Relaxed point defects in ZnSc5Sn4Pt5Pd4 (I-4)

Each is one defect in a periodic cell, named by the atoms that it adds and removes. Nearby atoms may have rearranged, and its site needn't be the most stable one. Unless it was free, the lattice is the bulk crystal's, which may come from another functional.

One interstitial He atom (HePd4Pt5Sc5Sn4Zn), relaxed in r2SCAN with the lattice free:
20
Lattice="0 0 6.5622 5.1028 -5.1022 -16.4054 5.1063 5.1057 16.4054" pbc="T T T"
Sc 5.048 -4.992 -13.078
Zn 5.048 -4.992 -9.798
Pt 6.031 -2.994 -8.242
Pd 5.934 -3.062 -4.725
Sc 3.975 -1.853 -3.186
Pt 1.943 -0.871 -1.509
Sc 7.01 -0.96 -0.004
Sn 4.009 -1.976 0.067
Pd 1.875 -0.773 1.537
Pt 5.05 0.112 1.689
Sn 7.137 -0.928 3.307
He 5.05 0.112 4.975
Pt 8.157 1.095 5.053
Sc 3.09 1.184 6.558
Pd 8.225 0.997 8.099
Sn 2.963 1.152 9.869
Sc 6.126 2.076 9.938
Pt 4.069 3.218 11.445
Sn 6.091 2.2 13.192
Pd 4.166 3.286 14.962
